Relaxed structures: P4mm BaTiO3(110) on R-3m B(11-20)

3 cells of BaTiO3(110) on 2 of B(11-20), with [1-11] along [2-201]; the film is strained by +4.7% and −0.9% in the plane and +0.6% along its normal. The learned potential PET-MAD placed the film on the substrate, for up to three pairs of terminations. DFT then relaxed up to 6 Å on each side of the interface, with the rest of the substrate held and the rest of the film rigid, and the same atoms of each slab alone.

The interface (168 B, 21 Ba, 63 O and 21 Ti atoms), relaxed in r2SCAN+rVV10:
273
Lattice="0.2787 7.0191 0 -10.0747 0 0 0 0 50.4" pbc="T T F"
B -9.24 3.04 6.658
B -4.202 3.04 6.658
B -5.589 3.967 6.651
B -0.551 3.967 6.651
B -5.591 2.414 7.177
B -0.554 2.414 7.177
B -9.243 4.593 7.18
B -4.206 4.593 7.18
B -9.158 1.841 8.008
B -4.12 1.841 8.008
B -8.22 3.441 7.972
B -3.183 3.441 7.972
B -6.607 3.571 7.97
B -1.57 3.571 7.97
B -5.671 5.17 8.004
B -0.634 5.17 8.004
B -8.306 0.564 8.849
B -3.269 0.564 8.849
B -5.717 2.305 8.851
B -0.68 2.305 8.851
B -9.111 4.705 8.855
B -4.074 4.705 8.855
B -6.525 6.45 8.852
B -1.488 6.45 8.852
B -9.2 2.989 9.402
B -4.162 2.989 9.402
B -5.628 4.022 9.395
B -0.591 4.022 9.395
B -6.717 1.127 9.466
B -1.68 1.127 9.466
B -8.111 5.889 9.464
B -3.073 5.889 9.464
B -9.234 0.085 10.353
B -4.197 0.085 10.353
B -8.213 1.534 10.352
B -3.176 1.534 10.352
B -6.617 5.478 10.354
B -1.58 5.478 10.354
B -5.596 6.931 10.356
B -0.558 6.931 10.356
B -6.703 1.17 11.224
B -1.665 1.17 11.224
B -8.13 5.848 11.221
B -3.092 5.848 11.221
B -9.216 2.991 11.349
B -4.178 2.991 11.349
B -5.617 4.028 11.349
B -0.58 4.028 11.349
B -8.275 0.519 11.787
B -3.238 0.519 11.787
B -6.558 6.5 11.787
B -1.52 6.5 11.787
B -5.74 2.331 11.921
B -0.703 2.331 11.921
B -9.093 4.688 11.921
B -4.056 4.688 11.921
B -9.252 1.96 12.792
B -4.215 1.96 12.792
B -8.246 3.439 12.792
B -3.209 3.439 12.792
B -6.587 3.58 12.792
B -1.55 3.58 12.792
B -5.581 5.06 12.792
B -0.544 5.06 12.792
B -5.74 2.331 13.663
B -0.703 2.331 13.663
B -9.093 4.688 13.663
B -4.056 4.688 13.663
B -8.275 0.519 13.797
B -3.238 0.519 13.797
B -6.558 6.5 13.797
B -1.52 6.5 13.797
B -9.216 2.991 14.235
B -4.178 2.991 14.235
B -5.617 4.028 14.235
B -0.58 4.028 14.235
B -6.713 1.179 14.369
B -1.676 1.179 14.369
B -8.12 5.84 14.369
B -3.082 5.84 14.369
B -9.245 0.07 15.24
B -4.208 0.07 15.24
B -8.239 1.55 15.24
B -3.202 1.55 15.24
B -6.594 5.469 15.24
B -1.557 5.469 15.24
B -5.588 6.949 15.24
B -0.551 6.949 15.24
B -6.713 1.179 16.111
B -1.676 1.179 16.111
B -8.12 5.84 16.111
B -3.082 5.84 16.111
B -9.216 2.991 16.245
B -4.178 2.991 16.245
B -5.617 4.028 16.245
B -0.58 4.028 16.245
B -8.275 0.519 16.683
B -3.238 0.519 16.683
B -6.558 6.5 16.683
B -1.52 6.5 16.683
B -5.74 2.331 16.817
B -0.703 2.331 16.817
B -9.093 4.688 16.817
B -4.056 4.688 16.817
B -9.252 1.96 17.688
B -4.215 1.96 17.688
B -8.246 3.439 17.688
B -3.209 3.439 17.688
B -6.587 3.58 17.688
B -1.55 3.58 17.688
B -5.581 5.06 17.688
B -0.544 5.06 17.688
B -5.74 2.331 18.559
B -0.703 2.331 18.559
B -9.093 4.688 18.559
B -4.056 4.688 18.559
B -8.275 0.519 18.693
B -3.238 0.519 18.693
B -6.558 6.5 18.693
B -1.52 6.5 18.693
B -9.209 2.994 19.137
B -4.179 2.992 19.126
B -5.623 4.029 19.123
B -0.583 4.026 19.139
B -6.711 1.181 19.27
B -1.665 1.164 19.266
B -8.129 5.84 19.283
B -3.088 5.845 19.267
B -9.237 0.07 20.146
B -4.205 0.082 20.142
B -8.225 1.537 20.135
B -3.181 1.528 20.127
B -6.615 5.499 20.144
B -1.557 5.475 20.129
B -0.55 6.929 20.139
B -5.595 6.965 20.137
B -1.675 1.13 21.018
B -6.722 1.178 21.035
B -3.057 5.89 21.016
B -9.192 2.985 21.133
B -4.193 3.026 21.052
B -0.552 4.004 21.14
B -5.63 4.068 21.106
B -8.119 5.87 21.061
B -8.301 0.561 21.638
B -3.259 0.579 21.63
B -0.668 2.277 21.649
B -4.071 4.7 21.624
B -1.485 6.431 21.645
B -6.524 6.496 21.624
B -5.753 2.363 21.715
B -9.093 4.697 21.774
B -3.187 3.473 22.44
B -5.588 5.249 22.44
B -9.192 1.832 22.485
B -4.152 1.932 22.471
B -1.545 3.511 22.491
B -0.62 5.106 22.544
B -8.273 3.406 22.633
B -6.581 3.649 22.64
B -3.958 4.871 23.321
B -0.684 2.131 23.359
B -5.506 2.58 23.367
B -9.187 4.62 23.536
B -4.073 3.128 23.911
B -5.521 4.362 23.939
B -9.293 2.881 23.962
B -0.774 3.831 23.972
O -1.32 1.254 24.308
O -3.274 5.669 24.261
O -8.376 5.435 24.432
O -5.722 5.023 25.241
O -1.537 3.75 25.273
Ba -3.776 0.826 25.542
Ti -3.692 4.325 25.636
Ba -0.537 6.032 25.625
Ti -0.33 2.2 25.663
Ti -7.378 6.336 25.66
Ba -7.201 2.927 25.838
O -8.792 0.737 25.856
O -6.186 0.706 27.018
O -4.403 3.2 26.952
O -2.796 5.591 27.103
O -1.389 0.979 27.153
O -9.57 3.208 27.161
O -7.82 5.436 27.15
Ba -8.979 0.791 28.545
O -3.814 0.851 28.542
Ti -5.61 1.775 28.473
O -6.989 3.057 28.488
Ba -2.128 3.17 28.531
Ti -8.935 4.3 28.536
Ba -5.386 5.374 28.509
O -0.249 5.512 28.506
Ti -2.098 6.681 28.496
O -6.317 0.772 29.848
O -9.578 3.191 29.899
O -2.766 5.562 29.876
O -1.285 0.843 29.963
O -4.526 3.18 29.954
O -7.816 5.498 29.951
O -8.803 0.803 31.335
Ba -3.925 0.766 31.334
Ti -0.623 1.892 31.333
Ba -7.19 3.105 31.334
O -1.994 3.143 31.335
Ti -3.889 4.232 31.333
Ba -0.381 5.445 31.334
O -5.259 5.483 31.335
Ti -7.154 6.571 31.333
O -1.269 0.84 32.715
O -4.534 3.179 32.715
O -7.8 5.519 32.715
O -6.307 0.839 32.784
O -9.572 3.178 32.784
O -2.763 5.518 32.784
Ba -8.962 0.766 34.162
O -3.766 0.803 34.163
Ti -5.661 1.892 34.161
O -7.031 3.143 34.163
Ba -2.153 3.105 34.162
Ti -8.926 4.232 34.161
Ba -5.418 5.445 34.162
O -0.222 5.483 34.163
Ti -2.116 6.571 34.161
O -6.306 0.84 35.543
O -9.572 3.179 35.543
O -2.762 5.519 35.543
O -1.27 0.839 35.612
O -4.535 3.178 35.612
O -7.8 5.518 35.612
O -8.803 0.803 36.992
Ba -3.925 0.766 36.99
Ti -0.623 1.892 36.989
Ba -7.19 3.105 36.99
O -1.994 3.143 36.992
Ti -3.889 4.232 36.989
Ba -0.381 5.445 36.99
O -5.259 5.483 36.992
Ti -7.154 6.571 36.989
O -6.307 0.839 38.441
O -1.269 0.84 38.371
O -9.572 3.178 38.441
O -4.534 3.179 38.371
O -7.8 5.519 38.371
O -2.763 5.518 38.441
Ba -8.949 0.779 39.788
O -3.789 0.789 39.839
Ti -5.653 1.888 39.843
O -7.055 3.129 39.839
Ba -2.139 3.119 39.788
Ti -8.918 4.227 39.843
Ba -5.405 5.458 39.788
O -0.245 5.469 39.839
Ti -2.108 6.567 39.843
O -1.291 0.832 41.139
O -4.556 3.172 41.139
O -7.821 5.512 41.139
O -6.261 0.89 41.28
O -9.527 3.23 41.28
O -2.717 5.57 41.28
Ti -0.688 1.741 42.581
Ti -3.954 4.081 42.581
Ti -7.219 6.42 42.581
Ba -3.89 0.748 42.709
O -8.798 0.861 42.65
Ba -7.155 3.087 42.709
O -1.988 3.2 42.65
Ba -0.346 5.427 42.709
O -5.253 5.54 42.65
O -1.38 0.7 43.777
O -4.645 3.04 43.777
O -7.91 5.38 43.777

The strained slab of P4mm BaTiO3(110) alone (21 Ba, 63 O and 21 Ti atoms), relaxed in r2SCAN+rVV10:
105
Lattice="0.2787 7.0191 0 -10.0747 0 0 0 0 33.6" pbc="T T F"
O -1.396 0.678 7.191
O -4.659 3.02 7.191
O -7.924 5.361 7.19
Ba -3.913 0.718 8.248
Ba -7.179 3.057 8.249
Ba -0.369 5.393 8.248
O -8.832 0.823 8.341
O -2.02 3.16 8.342
O -5.287 5.502 8.343
Ti -0.703 1.706 8.396
Ti -3.968 4.049 8.398
Ti -7.233 6.389 8.398
O -6.286 0.863 9.662
O -9.549 3.202 9.664
O -2.741 5.541 9.661
O -1.315 0.794 9.835
O -4.58 3.135 9.835
O -7.846 5.475 9.834
O -3.819 0.753 11.115
Ti -5.678 1.847 11.113
O -7.083 3.094 11.116
Ti -8.943 4.187 11.114
O -0.275 5.432 11.116
Ti -2.134 6.526 11.112
Ba -8.972 0.738 11.173
Ba -2.162 3.076 11.172
Ba -5.428 5.417 11.173
O -6.347 0.785 12.49
O -9.612 3.125 12.491
O -2.804 5.464 12.49
O -1.305 0.794 12.61
O -4.57 3.133 12.61
O -7.835 5.473 12.61
Ba -3.95 0.725 13.972
O -8.829 0.763 13.974
Ti -0.649 1.852 13.972
Ba -7.216 3.065 13.972
O -2.019 3.103 13.974
Ti -3.914 4.191 13.972
O -5.285 5.442 13.974
Ba -0.406 5.405 13.972
Ti -7.18 6.531 13.972
O -6.333 0.798 15.423
O -1.295 0.799 15.353
O -9.598 3.138 15.423
O -4.56 3.139 15.353
O -7.825 5.479 15.353
O -2.789 5.478 15.423
Ba -8.988 0.725 16.801
O -3.792 0.763 16.802
Ti -5.686 1.852 16.8
O -7.057 3.103 16.802
Ba -2.179 3.065 16.801
Ti -8.952 4.191 16.8
Ba -5.444 5.405 16.801
O -0.248 5.442 16.802
Ti -2.142 6.531 16.8
O -6.332 0.799 18.181
O -9.597 3.139 18.181
O -2.788 5.479 18.181
O -1.296 0.798 18.251
O -4.561 3.138 18.251
O -7.826 5.478 18.251
Ba -3.95 0.725 19.629
O -8.829 0.763 19.63
Ti -0.649 1.852 19.628
Ba -7.216 3.065 19.629
O -2.019 3.103 19.63
Ti -3.914 4.191 19.628
O -5.285 5.442 19.63
Ba -0.406 5.405 19.629
Ti -7.18 6.531 19.628
O -1.295 0.799 21.009
O -4.56 3.139 21.009
O -7.825 5.479 21.009
O -6.333 0.798 21.079
O -9.598 3.138 21.079
O -2.789 5.478 21.079
Ba -8.975 0.739 22.426
Ba -2.165 3.078 22.426
Ba -5.431 5.418 22.426
O -3.815 0.749 22.477
Ti -5.678 1.847 22.481
O -7.08 3.089 22.477
Ti -8.944 4.187 22.481
O -0.271 5.428 22.477
Ti -2.134 6.527 22.481
O -1.316 0.792 23.777
O -4.582 3.132 23.777
O -7.847 5.471 23.777
O -6.287 0.85 23.919
O -9.552 3.19 23.919
O -2.743 5.53 23.919
Ti -0.714 1.701 25.219
Ti -3.979 4.04 25.219
Ti -7.245 6.38 25.219
Ba -3.916 0.707 25.347
O -8.823 0.821 25.289
Ba -7.181 3.047 25.347
O -2.014 3.16 25.289
Ba -0.371 5.387 25.347
O -5.279 5.5 25.289
O -1.406 0.66 26.416
O -4.671 2.999 26.416
O -7.936 5.339 26.416
